Relaxed point defects in La2Bi2O7 (Fd-3m)

Each is one defect in a periodic cell, named by the atoms that it adds and removes. Nearby atoms may have rearranged, and its site needn't be the most stable one. Unless it was free, the lattice is the bulk crystal's, which may come from another functional.

One interstitial He atom (Bi4HeLa4O14), relaxed in r2SCAN with the lattice free:
23
Lattice="5.4741 0 -5.4741 -5.5649 -5.6204 -0.0908 -0.0978 5.6274 -5.5719" pbc="T T T"
O 1.134 1.691 -9.761
O 3.808 4.182 -9.254
La 2.55 0.119 -8.345
O 1.641 4.182 -7.087
O -1.568 0.801 -6.988
O 4.024 1.902 -6.871
O 0.767 -1.474 -6.785
O 1.09 1.305 -6.649
Bi -0.175 -0.01 -5.596
He -0.175 3.07 -5.596
La -0.106 -5.507 -5.527
La 2.629 -2.731 -5.545
Bi 2.606 2.825 -5.471
O -1.364 -1.474 -4.654
O -1.228 1.305 -4.33
O -4.291 -1.12 -4.237
O 1.263 -0.708 -4.158
O -1.836 -4.267 -4.048
La -0.124 -2.731 -2.792
Bi -0.05 2.825 -2.814
Bi 2.701 -0.013 -2.72
O -4.102 -4.267 -1.782
O -1.525 -1.288 -1.471
